Relaxed structures from a DFT study of these cases:
- the reaction Ru(dmbd)(CO)3 → Ru(dmbd)(CO)2* + CO (Ru(dmbd)(CO)3 = tricarbonyl(2,3-dimethylbutadiene)ruthenium) on amorphous Ta2O5 with 4.7 OH per nm²
- the reaction O-H* + Ru(dmbd)(CO)3 → O-Ru(CO)3(dmbd·H)* (Ru(dmbd)(CO)3 = tricarbonyl(2,3-dimethylbutadiene)ruthenium) on amorphous Ta2O5 with 4.7 OH per nm²
- tricarbonyl(2,3-dimethylbutadiene)ruthenium adsorbed on amorphous Ta2O5 with 4.7 OH per nm²

They can include metastable forms and reference structures, such as a clean host or a free molecule. Learned potentials proposed many of the starting structures, and made any amorphous part.

A slab (C9H22O69RuTa24), relaxed in r2SCAN+rVV10 with the first 49 atoms held:
125
Lattice="11.1278 0 0 -0.443 11.4116 0 0 0 35" pbc="T T F"
H 3.724 9.519 6
H 2.882 7.387 6.176
O 2.842 9.295 6.318
O 2.924 6.495 6.567
H 0.595 9.244 6.573
H 1.854 0.684 7.546
O 0.745 9.534 7.479
H 6.773 5.905 7.679
O 9.882 7.999 7.74
O 7.698 6.181 7.752
O 4.599 10.292 7.785
O 2.536 0.328 8.125
O 4.84 5.154 8.054
Ta 2.679 9.712 8.248
Ta 3.183 6.081 8.387
O 7.596 0.341 8.471
O 9.711 10.951 8.577
H 5.228 4.592 8.747
O 1.61 5.16 8.701
O 10.525 2.332 8.774
O 10.202 5.142 8.752
Ta 9.133 6.652 8.841
O 3.209 7.957 8.753
Ta 5.841 0.005 9.033
O 1.934 2.64 8.963
Ta 10.502 9.309 9.037
O 4.866 1.625 9.154
Ta 9.224 1.087 9.33
Ta 0.372 3.85 9.551
O 7.918 2.576 9.663
O 1.227 9.526 9.707
Ta 3.028 1.444 9.814
O 8.508 8.423 9.819
O 3.427 10.754 9.916
O -0.254 7.551 10.128
O 3.652 5.792 10.381
O 8.093 5.994 10.474
O 5.946 4.169 10.618
O 5.814 10.594 10.649
Ta 7.89 4.029 10.814
O 9.86 3.814 10.904
O 9.649 0.663 11.041
O 5.704 8.032 10.97
O 10.435 9.963 11.014
O 1.763 1.004 11.234
O 3.557 2.826 11.165
O 1.224 3.877 11.188
Ta 7.494 7.897 11.373
O 2.809 8.551 11.393
Ta 0.806 8.425 11.548
Ta 4.328 4.613 11.555
Ta 4.376 9.518 11.607
Ta -0.21 11.404 12.219
O 1.221 6.768 12.426
O 7.697 9.409 12.469
O 3.772 11.21 12.512
O -0.047 2.029 12.563
O 8.008 3.508 12.585
Ta 1.949 2.712 12.712
O 10.195 8.094 12.707
O 0.982 9.974 12.729
O 5.378 5.506 12.893
Ta 10.039 3.596 12.971
O 2.923 4.595 12.958
O 9.963 5.433 12.983
O 7.695 6.825 12.998
O 4.847 9.018 13.343
O 1.621 0.853 13.739
O 3.553 2.284 13.692
O 9.696 11.112 13.701
O 0.788 3.922 13.835
Ta 1.75 5.83 14.026
Ta 3.467 0.366 14.082
Ta 9.652 7.015 14.082
O 3.099 7.127 14.217
Ta 8.194 10.15 14.163
Ta 6.491 5.957 14.334
O 6.701 11.311 14.25
O 9.393 3.183 14.75
O 0.148 6.659 14.918
O 8.673 8.489 14.967
O 2.888 10.039 14.956
O 8.34 5.677 15.148
Ta 4.018 8.516 15.121
O 6.279 4.313 15.302
O 5.68 7.27 15.262
O 4.794 0.782 15.477
O 2.283 5.285 15.85
H -0.045 1.685 15.919
Ta 8.017 3.765 15.883
H 1.566 2.511 16.037
H 0.765 10.138 16.008
Ta 6.505 0.324 16.061
O 7.35 2.025 16.219
O 5.327 9.739 16.209
O 7.986 10.725 16.174
H 1.662 4.851 16.441
C 0.889 1.778 16.462
H 10.373 10.847 16.549
H 2.99 6.914 16.782
O 3.352 7.819 16.765
C 0.281 10.67 16.833
H 8.266 10.16 16.899
H 5.652 9.304 17.006
C 1.409 0.574 17.054
H 3.147 2.718 17.195
O 8.534 4.209 17.631
H 0.315 10.02 17.706
C 2.549 0.728 17.899
H 9.234 4.795 17.938
O 6.457 0.118 17.977
H 3.4 10.458 17.951
C 3.039 2.069 18.058
H 7.125 0.515 18.546
O 0.202 4.997 18.49
Ru 0.902 2.037 18.647
C 0.506 3.888 18.598
C 2.722 10.986 18.627
H 3.805 2.21 18.812
C 10.253 1.394 18.871
O 9.184 0.983 18.979
H 1.987 10.263 18.978
H 3.315 11.336 19.472
C 1.348 1.824 20.504
O 1.656 1.703 21.599

A slab (C9H22O69RuTa24), relaxed in r2SCAN+rVV10 with the first 49 atoms held:
125
Lattice="11.1278 0 0 -0.443 11.4116 0 0 0 35" pbc="T T F"
H 3.724 9.519 6
H 2.882 7.387 6.176
O 2.842 9.295 6.318
O 2.924 6.495 6.567
H 0.595 9.244 6.573
H 1.854 0.684 7.546
O 0.745 9.534 7.479
H 6.773 5.905 7.679
O 9.882 7.999 7.74
O 7.698 6.181 7.752
O 4.599 10.292 7.785
O 2.536 0.328 8.125
O 4.84 5.154 8.054
Ta 2.679 9.712 8.248
Ta 3.183 6.081 8.387
O 7.596 0.341 8.471
O 9.711 10.951 8.577
H 5.228 4.592 8.747
O 1.61 5.16 8.701
O 10.525 2.332 8.774
O 10.202 5.142 8.752
Ta 9.133 6.652 8.841
O 3.209 7.957 8.753
Ta 5.841 0.005 9.033
O 1.934 2.64 8.963
Ta 10.502 9.309 9.037
O 4.866 1.625 9.154
Ta 9.224 1.087 9.33
Ta 0.372 3.85 9.551
O 7.918 2.576 9.663
O 1.227 9.526 9.707
Ta 3.028 1.444 9.814
O 8.508 8.423 9.819
O 3.427 10.754 9.916
O -0.254 7.551 10.128
O 3.652 5.792 10.381
O 8.093 5.994 10.474
O 5.946 4.169 10.618
O 5.814 10.594 10.649
Ta 7.89 4.029 10.814
O 9.86 3.814 10.904
O 9.649 0.663 11.041
O 5.704 8.032 10.97
O 10.435 9.963 11.014
O 1.763 1.004 11.234
O 3.557 2.826 11.165
O 1.224 3.877 11.188
Ta 7.494 7.897 11.373
O 2.809 8.551 11.393
Ta 0.809 8.433 11.545
Ta 4.33 4.614 11.553
Ta 4.379 9.51 11.612
Ta -0.216 11.409 12.216
O 1.221 6.768 12.414
O 7.704 9.414 12.452
O 3.755 11.192 12.523
O -0.043 2.034 12.554
O 8.01 3.517 12.59
Ta 1.954 2.71 12.715
O 10.202 8.098 12.709
O 0.985 9.984 12.731
O 5.375 5.525 12.882
Ta 10.046 3.598 12.975
O 2.931 4.583 12.964
O 9.966 5.435 12.997
O 7.698 6.828 12.997
O 4.83 8.989 13.339
O 3.56 2.258 13.687
O 9.667 11.123 13.674
O 1.605 0.866 13.764
O 0.796 3.923 13.838
Ta 1.757 5.841 14.009
Ta 3.445 0.345 14.088
Ta 9.656 7.026 14.085
O 3.124 7.107 14.193
Ta 8.172 10.155 14.157
O 6.623 11.232 14.239
Ta 6.486 5.963 14.327
O 9.417 3.155 14.752
O 0.159 6.686 14.907
O 8.647 8.496 14.954
O 2.895 10.025 14.997
O 8.336 5.675 15.143
Ta 4.018 8.504 15.142
O 6.267 4.32 15.279
O 5.689 7.266 15.284
O 4.771 0.767 15.493
Ta 8.017 3.777 15.85
H 10.946 0.416 15.874
O 2.263 5.324 15.859
Ta 6.499 0.338 16.054
H 0.501 10.415 16.084
O 7.989 10.804 16.144
O 7.326 2.04 16.165
O 5.401 9.679 16.173
H 0.48 2.57 16.442
H 2.241 2.597 16.378
H 1.616 4.884 16.417
H 6.087 9.098 16.527
C 0.117 11.342 16.495
H 2.936 6.843 16.699
O 3.31 7.75 16.735
H 8.565 10.598 16.892
C 1.382 2.296 16.992
C 1.427 0.814 17.223
H 1.741 9.58 17.416
O 8.552 4.187 17.598
H 1.433 2.869 17.919
O 6.362 0.187 17.961
C 2.296 0.217 18.184
H 8.665 3.53 18.297
O 9.51 8.323 18.336
C 1.78 10.202 18.3
H 4.121 1.259 18.512
C 10.007 9.345 18.474
H 5.631 10.836 18.465
Ru -0.238 11.041 18.657
C 9.93 0.9 18.817
O 9.12 1.71 18.951
C 3.199 1.035 19.056
H 2.318 9.751 19.127
H 2.751 1.979 19.361
H 3.475 0.477 19.952
C 0.022 11.034 20.553
O 0.221 11.02 21.68

A slab (C9H22O69RuTa24), relaxed in r2SCAN+rVV10 with the first 49 atoms held:
125
Lattice="11.1278 0 0 -0.443 11.4116 0 0 0 35" pbc="T T F"
H 3.724 9.519 6
H 2.882 7.387 6.176
O 2.842 9.295 6.318
O 2.924 6.495 6.567
H 0.595 9.244 6.573
H 1.854 0.684 7.546
O 0.745 9.534 7.479
H 6.773 5.905 7.679
O 9.882 7.999 7.74
O 7.698 6.181 7.752
O 4.599 10.292 7.785
O 2.536 0.328 8.125
O 4.84 5.154 8.054
Ta 2.679 9.712 8.248
Ta 3.183 6.081 8.387
O 7.596 0.341 8.471
O 9.711 10.951 8.577
H 5.228 4.592 8.747
O 1.61 5.16 8.701
O 10.525 2.332 8.774
O 10.202 5.142 8.752
Ta 9.133 6.652 8.841
O 3.209 7.957 8.753
Ta 5.841 0.005 9.033
O 1.934 2.64 8.963
Ta 10.502 9.309 9.037
O 4.866 1.625 9.154
Ta 9.224 1.087 9.33
Ta 0.372 3.85 9.551
O 7.918 2.576 9.663
O 1.227 9.526 9.707
Ta 3.028 1.444 9.814
O 8.508 8.423 9.819
O 3.427 10.754 9.916
O -0.254 7.551 10.128
O 3.652 5.792 10.381
O 8.093 5.994 10.474
O 5.946 4.169 10.618
O 5.814 10.594 10.649
Ta 7.89 4.029 10.814
O 9.86 3.814 10.904
O 9.649 0.663 11.041
O 5.704 8.032 10.97
O 10.435 9.963 11.014
O 1.763 1.004 11.234
O 3.557 2.826 11.165
O 1.224 3.877 11.188
Ta 7.494 7.897 11.373
O 2.809 8.551 11.393
Ta 0.809 8.431 11.544
Ta 4.328 4.613 11.554
Ta 4.379 9.51 11.61
Ta -0.211 11.407 12.215
O 1.219 6.767 12.412
O 7.702 9.418 12.439
O 3.761 11.196 12.513
O -0.037 2.034 12.559
O 8.012 3.514 12.589
Ta 1.954 2.719 12.718
O 10.196 8.098 12.701
O 0.986 9.983 12.731
O 5.374 5.513 12.893
Ta 10.045 3.596 12.973
O 2.921 4.598 12.957
O 9.965 5.435 13
O 7.694 6.826 13.001
O 4.822 8.99 13.343
O 3.571 2.274 13.674
O 9.678 11.127 13.674
O 1.617 0.87 13.782
O 0.794 3.926 13.846
Ta 1.745 5.846 14.02
Ta 3.465 0.364 14.08
Ta 9.643 7.03 14.076
Ta 8.171 10.169 14.143
O 3.08 7.143 14.23
O 6.619 11.246 14.215
Ta 6.483 5.959 14.337
O 9.409 3.162 14.747
O 0.146 6.699 14.914
O 8.64 8.506 14.943
O 2.904 10.053 15.008
Ta 4.019 8.526 15.148
O 8.34 5.685 15.161
O 6.28 4.324 15.304
O 5.67 7.26 15.277
O 4.797 0.782 15.477
O 2.295 5.298 15.843
Ta 8.035 3.783 15.866
Ta 6.522 0.344 16.043
H -0.113 9.224 16.149
O 8.014 10.844 16.101
H -0.281 11.035 16.116
O 7.338 2.05 16.17
O 5.418 9.689 16.171
H 1.785 4.656 16.343
H 6.061 9.111 16.605
C -0.043 10.153 16.703
H 2.969 6.889 16.758
O 3.341 7.792 16.773
H 8.586 10.549 16.829
H 1.741 0.967 17.234
H 3.222 0.014 17.363
H 0.142 7.699 17.366
O 8.602 4.157 17.622
C 0.996 10.308 17.682
C 2.227 0.166 17.793
O 6.399 0.187 17.953
O 7.609 8.337 18.114
H 8.777 3.486 18.291
C 8.585 8.907 18.33
C 0.347 8.068 18.365
C 1.208 9.198 18.549
H 5.732 10.823 18.47
Ru 10.205 9.844 18.719
C 10.061 0.248 18.817
H 2.363 0.499 18.822
O 9.732 1.349 18.82
H 0.401 7.294 19.122
H 3.179 8.842 19.189
C 2.247 9.212 19.626
H 2.425 10.205 20.036
H 1.974 8.538 20.439
C 10.17 9.618 20.621
O 10.173 9.474 21.757

A slab (C9H22O69RuTa24), relaxed in r2SCAN+rVV10 with the first 49 atoms held:
125
Lattice="11.1278 0 0 -0.443 11.4116 0 0 0 35" pbc="T T F"
H 3.724 9.519 6
H 2.882 7.387 6.176
O 2.842 9.295 6.318
O 2.924 6.495 6.567
H 0.595 9.244 6.573
H 1.854 0.684 7.546
O 0.745 9.534 7.479
H 6.773 5.905 7.679
O 9.882 7.999 7.74
O 7.698 6.181 7.752
O 4.599 10.292 7.785
O 2.536 0.328 8.125
O 4.84 5.154 8.054
Ta 2.679 9.712 8.248
Ta 3.183 6.081 8.387
O 7.596 0.341 8.471
O 9.711 10.951 8.577
H 5.228 4.592 8.747
O 1.61 5.16 8.701
O 10.525 2.332 8.774
O 10.202 5.142 8.752
Ta 9.133 6.652 8.841
O 3.209 7.957 8.753
Ta 5.841 0.005 9.033
O 1.934 2.64 8.963
Ta 10.502 9.309 9.037
O 4.866 1.625 9.154
Ta 9.224 1.087 9.33
Ta 0.372 3.85 9.551
O 7.918 2.576 9.663
O 1.227 9.526 9.707
Ta 3.028 1.444 9.814
O 8.508 8.423 9.819
O 3.427 10.754 9.916
O -0.254 7.551 10.128
O 3.652 5.792 10.381
O 8.093 5.994 10.474
O 5.946 4.169 10.618
O 5.814 10.594 10.649
Ta 7.89 4.029 10.814
O 9.86 3.814 10.904
O 9.649 0.663 11.041
O 5.704 8.032 10.97
O 10.435 9.963 11.014
O 1.763 1.004 11.234
O 3.557 2.826 11.165
O 1.224 3.877 11.188
Ta 7.494 7.897 11.373
O 2.809 8.551 11.393
Ta 0.811 8.42 11.548
Ta 4.328 4.613 11.553
Ta 4.374 9.518 11.611
Ta -0.203 11.402 12.214
O 1.223 6.752 12.397
O 7.716 9.411 12.457
O 3.754 11.209 12.518
O -0.043 2.033 12.559
O 8.013 3.509 12.585
Ta 1.952 2.717 12.712
O 10.211 8.103 12.726
O 0.997 9.983 12.722
O 2.916 4.597 12.941
O 5.375 5.497 12.905
Ta 10.046 3.601 12.964
O 9.966 5.439 12.983
O 7.691 6.831 13.003
O 4.822 9.016 13.345
O 3.566 2.29 13.688
O 9.713 11.115 13.699
O 1.62 0.875 13.763
O 0.795 3.917 13.85
Ta 1.757 5.84 14.022
Ta 3.467 0.38 14.088
Ta 9.662 7.014 14.09
O 3.053 7.188 14.205
Ta 8.214 10.146 14.152
O 6.71 11.279 14.233
Ta 6.48 5.969 14.342
O 9.395 3.2 14.744
O 0.162 6.651 14.919
O 8.668 8.485 14.972
O 2.884 10.079 15.026
O 8.338 5.696 15.148
Ta 3.991 8.543 15.143
O 6.282 4.346 15.348
O 5.66 7.28 15.266
O 4.833 0.784 15.461
O 2.423 5.262 15.778
Ta 8.038 3.798 15.884
Ta 6.544 0.346 16.044
H 1.681 2.414 15.966
H 10.917 1.977 16.144
O 7.371 2.036 16.161
O 5.404 9.706 16.155
O 8.007 10.739 16.164
H 2.118 4.496 16.276
H 6.07 9.101 16.503
H 2.987 6.898 16.781
O 3.333 7.81 16.769
C 2.222 2.188 16.879
H 3.259 2.506 16.878
H 8.401 10.279 16.909
C 10.736 1.591 17.14
H 9.688 1.399 17.348
H 2.773 10.702 17.539
C 1.916 0.974 17.591
O 8.576 4.18 17.637
C 0.533 0.657 17.72
H 10.732 10 17.741
O 6.426 0.195 17.959
H 9.314 3.737 18.083
O 0.301 5.637 18.076
C 2.996 0.134 18.201
C 0.509 4.523 18.234
H 3.912 0.714 18.312
C -0.393 10.845 18.439
H 5.637 10.861 18.453
Ru 0.888 2.671 18.588
H 9.717 10.995 18.805
H 2.271 11.141 19.173
H 0.235 10.562 19.281
C 2.362 3.007 19.763
C 10.809 2.394 20.04
O 3.266 3.179 20.442
O 10.076 2.182 20.894

A slab (C9H22O69RuTa24), relaxed in r2SCAN+rVV10 with the first 49 atoms held:
125
Lattice="11.1278 0 0 -0.443 11.4116 0 0 0 35" pbc="T T F"
H 3.724 9.519 6
H 2.882 7.387 6.176
O 2.842 9.295 6.318
O 2.924 6.495 6.567
H 0.595 9.244 6.573
H 1.854 0.684 7.546
O 0.745 9.534 7.479
H 6.773 5.905 7.679
O 9.882 7.999 7.74
O 7.698 6.181 7.752
O 4.599 10.292 7.785
O 2.536 0.328 8.125
O 4.84 5.154 8.054
Ta 2.679 9.712 8.248
Ta 3.183 6.081 8.387
O 7.596 0.341 8.471
O 9.711 10.951 8.577
H 5.228 4.592 8.747
O 1.61 5.16 8.701
O 10.525 2.332 8.774
O 10.202 5.142 8.752
Ta 9.133 6.652 8.841
O 3.209 7.957 8.753
Ta 5.841 0.005 9.033
O 1.934 2.64 8.963
Ta 10.502 9.309 9.037
O 4.866 1.625 9.154
Ta 9.224 1.087 9.33
Ta 0.372 3.85 9.551
O 7.918 2.576 9.663
O 1.227 9.526 9.707
Ta 3.028 1.444 9.814
O 8.508 8.423 9.819
O 3.427 10.754 9.916
O -0.254 7.551 10.128
O 3.652 5.792 10.381
O 8.093 5.994 10.474
O 5.946 4.169 10.618
O 5.814 10.594 10.649
Ta 7.89 4.029 10.814
O 9.86 3.814 10.904
O 9.649 0.663 11.041
O 5.704 8.032 10.97
O 10.435 9.963 11.014
O 1.763 1.004 11.234
O 3.557 2.826 11.165
O 1.224 3.877 11.188
Ta 7.494 7.897 11.373
O 2.809 8.551 11.393
Ta 4.322 4.611 11.554
Ta 0.816 8.409 11.553
Ta 4.372 9.529 11.606
Ta -0.2 11.397 12.216
O 1.25 6.743 12.41
O 7.717 9.403 12.471
O 3.781 11.231 12.507
O -0.056 2.024 12.565
O 8.001 3.507 12.585
Ta 1.941 2.72 12.71
O 0.997 9.973 12.718
O 10.243 8.089 12.752
O 2.909 4.615 12.938
O 5.381 5.493 12.9
Ta 10.031 3.59 12.972
O 9.954 5.435 12.982
O 7.707 6.833 13.005
O 4.845 9.04 13.348
O 1.638 0.864 13.728
O 3.546 2.327 13.711
O 9.716 11.102 13.706
O 0.766 3.923 13.814
Ta 1.721 5.82 14.048
Ta 3.489 0.402 14.081
Ta 9.657 6.999 14.098
Ta 8.213 10.147 14.168
O 6.728 11.316 14.244
Ta 6.49 5.963 14.333
O 2.969 7.252 14.267
O 9.383 3.201 14.755
O 0.153 6.584 14.967
O 8.678 8.475 14.971
O 2.886 10.099 14.974
Ta 3.997 8.558 15.116
O 8.335 5.686 15.153
O 5.625 7.255 15.235
O 6.267 4.335 15.334
O 4.831 0.82 15.46
O 2.485 5.092 15.695
H 3.366 4.72 15.797
H 10.986 1.629 15.939
Ta 8.018 3.78 15.902
H 1.432 2.529 16.021
H 0.736 10.147 15.992
Ta 6.529 0.332 16.056
O 7.367 2.036 16.228
O 5.355 9.76 16.193
O 8.012 10.73 16.172
C 0.804 1.759 16.454
H 10.353 10.792 16.627
O 3.422 7.94 16.841
C 0.281 10.652 16.85
H 8.267 10.154 16.899
C 1.372 0.578 17.045
H 3.012 7.075 16.97
H 3.038 2.759 17.119
H 5.565 9.372 17.051
O 8.525 4.245 17.641
H 0.388 9.996 17.713
C 2.524 0.768 17.867
H 3.369 10.49 17.903
O 6.476 0.12 17.97
C 2.984 2.123 17.994
H 9.287 4.75 17.951
O 0.174 5.011 18.396
C 0.483 3.907 18.522
H 7.137 0.51 18.55
Ru 0.868 2.049 18.633
C 2.737 11.05 18.598
H 3.767 2.3 18.724
C 10.232 1.396 18.902
O 9.165 0.98 19.028
H 2.021 10.347 19.021
H 3.822 0.016 19.392
C 1.341 1.884 20.486
O 1.658 1.789 21.582

A slab (C9H22O69RuTa24), relaxed in r2SCAN+rVV10 with the first 49 atoms held:
125
Lattice="11.1278 0 0 -0.443 11.4116 0 0 0 35" pbc="T T F"
H 3.724 9.519 6
H 2.882 7.387 6.176
O 2.842 9.295 6.318
O 2.924 6.495 6.567
H 0.595 9.244 6.573
H 1.854 0.684 7.546
O 0.745 9.534 7.479
H 6.773 5.905 7.679
O 9.882 7.999 7.74
O 7.698 6.181 7.752
O 4.599 10.292 7.785
O 2.536 0.328 8.125
O 4.84 5.154 8.054
Ta 2.679 9.712 8.248
Ta 3.183 6.081 8.387
O 7.596 0.341 8.471
O 9.711 10.951 8.577
H 5.228 4.592 8.747
O 1.61 5.16 8.701
O 10.525 2.332 8.774
O 10.202 5.142 8.752
Ta 9.133 6.652 8.841
O 3.209 7.957 8.753
Ta 5.841 0.005 9.033
O 1.934 2.64 8.963
Ta 10.502 9.309 9.037
O 4.866 1.625 9.154
Ta 9.224 1.087 9.33
Ta 0.372 3.85 9.551
O 7.918 2.576 9.663
O 1.227 9.526 9.707
Ta 3.028 1.444 9.814
O 8.508 8.423 9.819
O 3.427 10.754 9.916
O -0.254 7.551 10.128
O 3.652 5.792 10.381
O 8.093 5.994 10.474
O 5.946 4.169 10.618
O 5.814 10.594 10.649
Ta 7.89 4.029 10.814
O 9.86 3.814 10.904
O 9.649 0.663 11.041
O 5.704 8.032 10.97
O 10.435 9.963 11.014
O 1.763 1.004 11.234
O 3.557 2.826 11.165
O 1.224 3.877 11.188
Ta 7.494 7.897 11.373
O 2.809 8.551 11.393
Ta 0.813 8.447 11.535
Ta 4.333 4.616 11.551
Ta 4.381 9.512 11.62
Ta 0.233 0.001 12.219
O 1.231 6.732 12.364
O 7.723 9.405 12.461
O 3.768 11.204 12.519
O -0.049 2.033 12.56
O 8.009 3.501 12.586
Ta 1.955 2.708 12.709
O 10.249 8.091 12.739
O 1.004 9.993 12.712
O 5.374 5.542 12.866
Ta 10.025 3.591 12.984
O 2.924 4.597 12.956
O 9.961 5.43 12.997
O 7.712 6.831 12.998
O 4.82 8.992 13.347
O 3.564 2.288 13.684
O 9.713 11.111 13.693
O 1.624 0.878 13.763
O 0.789 3.915 13.841
Ta 1.747 5.872 13.956
Ta 3.478 0.374 14.09
Ta 9.662 7.016 14.102
O 3.034 7.181 14.247
Ta 8.205 10.161 14.162
O 6.722 11.31 14.225
Ta 6.492 5.958 14.319
O 9.42 3.214 14.783
O 0.177 6.631 14.915
O 8.67 8.49 14.966
O 2.899 10.067 15.014
O 6.314 4.269 15.199
O 8.329 5.714 15.163
Ta 4.01 8.544 15.168
O 5.638 7.228 15.264
O 4.843 0.782 15.442
H 0.822 3.563 15.675
O 2.348 5.144 15.782
Ta 8.026 3.808 15.901
Ta 6.553 0.36 16.057
O 5.469 9.699 16.086
O 7.362 2.05 16.221
O 8.026 10.781 16.161
O 1.131 3.509 16.607
H 6.075 9.114 16.556
C 2.094 4.406 16.803
O 3.423 7.877 16.826
H 8.438 10.365 16.923
H 3.233 6.989 17.166
O 8.601 4.226 17.629
H 4.463 2.034 17.821
O 6.359 0.151 17.947
O 5.923 5.329 17.956
H 2.682 1.793 18.106
C 4.804 5.041 18.127
H 8.07 4.696 18.284
C 3.585 2.325 18.385
H 5.427 10.898 18.435
Ru 3.09 4.452 18.598
H 1.143 2.578 19.05
C 2.541 6.115 19.332
H 5.934 2.49 19.609
C 1.485 3.399 19.669
C 3.812 2.712 19.752
O 2.175 7.076 19.854
H 0.682 3.966 20.13
C 5.165 2.554 20.38
C 2.699 3.283 20.433
H 5.204 1.618 20.947
H 5.416 3.365 21.062
C 2.779 3.781 21.845
H 2.035 4.559 22.017
H 3.759 4.181 22.101
H 2.56 2.962 22.539

A slab (C9H22O69RuTa24), relaxed in r2SCAN+rVV10 with the first 49 atoms held:
125
Lattice="11.1278 0 0 -0.443 11.4116 0 0 0 35" pbc="T T F"
H 3.724 9.519 6
H 2.882 7.387 6.176
O 2.842 9.295 6.318
O 2.924 6.495 6.567
H 0.595 9.244 6.573
H 1.854 0.684 7.546
O 0.745 9.534 7.479
H 6.773 5.905 7.679
O 9.882 7.999 7.74
O 7.698 6.181 7.752
O 4.599 10.292 7.785
O 2.536 0.328 8.125
O 4.84 5.154 8.054
Ta 2.679 9.712 8.248
Ta 3.183 6.081 8.387
O 7.596 0.341 8.471
O 9.711 10.951 8.577
H 5.228 4.592 8.747
O 1.61 5.16 8.701
O 10.525 2.332 8.774
O 10.202 5.142 8.752
Ta 9.133 6.652 8.841
O 3.209 7.957 8.753
Ta 5.841 0.005 9.033
O 1.934 2.64 8.963
Ta 10.502 9.309 9.037
O 4.866 1.625 9.154
Ta 9.224 1.087 9.33
Ta 0.372 3.85 9.551
O 7.918 2.576 9.663
O 1.227 9.526 9.707
Ta 3.028 1.444 9.814
O 8.508 8.423 9.819
O 3.427 10.754 9.916
O -0.254 7.551 10.128
O 3.652 5.792 10.381
O 8.093 5.994 10.474
O 5.946 4.169 10.618
O 5.814 10.594 10.649
Ta 7.89 4.029 10.814
O 9.86 3.814 10.904
O 9.649 0.663 11.041
O 5.704 8.032 10.97
O 10.435 9.963 11.014
O 1.763 1.004 11.234
O 3.557 2.826 11.165
O 1.224 3.877 11.188
Ta 7.494 7.897 11.373
O 2.809 8.551 11.393
Ta 0.817 8.427 11.538
Ta 4.331 4.612 11.551
Ta 4.376 9.519 11.609
Ta -0.21 11.404 12.217
O 1.227 6.73 12.358
O 7.714 9.41 12.463
O 3.757 11.217 12.506
O -0.053 2.029 12.555
O 7.999 3.51 12.589
Ta 1.939 2.717 12.712
O 10.231 8.094 12.725
O 0.998 9.984 12.718
O 5.379 5.501 12.896
Ta 10.028 3.585 12.992
O 2.923 4.597 12.954
O 9.959 5.431 12.983
O 7.701 6.835 12.998
O 4.823 9.028 13.345
O 3.546 2.293 13.709
O 9.7 11.11 13.697
O 1.612 0.872 13.763
O 0.782 3.926 13.818
Ta 1.734 5.845 13.984
Ta 3.46 0.372 14.077
Ta 9.653 7.006 14.074
O 3.008 7.237 14.156
Ta 8.197 10.151 14.161
O 6.695 11.285 14.243
Ta 6.476 5.973 14.343
O 9.418 3.187 14.767
O 0.171 6.635 14.918
O 8.67 8.48 14.963
O 2.86 10.08 15.025
O 8.328 5.699 15.133
Ta 3.963 8.544 15.125
O 5.639 7.284 15.254
O 6.235 4.383 15.371
O 4.8 0.781 15.467
O 2.447 5.203 15.736
H 3.136 4.531 15.764
Ta 8.01 3.786 15.895
Ta 6.512 0.341 16.06
O 7.324 2.023 16.204
O 5.374 9.694 16.159
O 7.98 10.724 16.18
H 6.048 9.086 16.489
H 3.029 6.808 16.664
O 3.317 7.74 16.741
H 10.829 4.905 16.825
H 8.325 10.213 16.916
H 10.728 2.822 17.154
H 0.583 6.378 17.428
O 8.607 4.213 17.531
C 0.126 5.429 17.67
O 6.359 0.16 17.977
O 8.006 7.735 18.028
C 10.705 2.466 18.18
H 0.339 1.682 18.27
H 9.736 2.003 18.368
C 8.563 6.816 18.411
H 5.493 10.812 18.381
C 0.589 4.727 18.802
Ru 9.526 5.275 19.074
C -0.079 3.527 19.201
H 2.621 4.884 19.277
H 1.771 6.413 19.443
C 1.688 5.342 19.621
C 8.203 4.453 20.223
H 1.167 2.403 20.548
C 10.199 6.269 20.491
C 0.209 2.935 20.56
H 1.609 5.155 20.69
H 10.568 2.204 20.814
O 7.441 3.93 20.889
H 0.245 3.676 21.357
O 10.569 6.892 21.379
